Relaxed crystal structures

Rb2BaCdBi2 (Pmc21), relaxed in r2SCAN+rVV10:
{"group": "Pmc2_1", "cell": {"a": 5.21, "b": 10.325, "c": 8.656}, "sites": [["Rb", "2a", 0, 0.1594, 0], ["Rb", "2b", 0.5, 0.0758, 0.3176], ["Ba", "2a", 0, 0.4567, 0.3364], ["Cd", "2b", 0.5, 0.3278, 0.6834], ["Bi", "2a", 0, 0.1899, 0.5936], ["Bi", "2b", 0.5, 0.3908, 0.0498]]}

Cs2NaYBi2 (P-4m2), relaxed in r2SCAN+rVV10:
{"group": "P-4m2", "cell": {"a": 5.293, "c": 8.935}, "sites": [["Y", "1a", 0, 0, 0], ["Na", "1b", 0.5, 0.5, 0], ["Bi", "2g", 0, 0.5, 0.1886], ["Cs", "2g", 0, 0.5, 0.6365]]}

Cs2NaYBi2 (Ibam), relaxed in r2SCAN+rVV10:
{"group": "Ibam", "cell": {"a": 7.667, "b": 17.585, "c": 7.656}, "sites": [["Y", "4a", 0, 0, 0.25], ["Na", "4b", 0.5, 0, 0.25], ["Bi", "8j", 0.2277, 0.0959, 0], ["Cs", "8j", 0.2164, 0.3209, 0]]}

Cs2LiLuBi2 (P-4m2), relaxed in r2SCAN:
{"group": "P-4m2", "cell": {"a": 5.138, "c": 9.045}, "sites": [["Lu", "1a", 0, 0, 0], ["Li", "1b", 0.5, 0.5, 0], ["Bi", "2g", 0, 0.5, 0.1785], ["Cs", "2g", 0, 0.5, 0.6418]]}

Cs2LiYBi2 (P-4m2), relaxed in r2SCAN+rVV10:
{"group": "P-4m2", "cell": {"a": 5.163, "c": 8.941}, "sites": [["Y", "1a", 0, 0, 0], ["Li", "1b", 0.5, 0.5, 0], ["Bi", "2g", 0, 0.5, 0.1845], ["Cs", "2g", 0, 0.5, 0.6372]]}
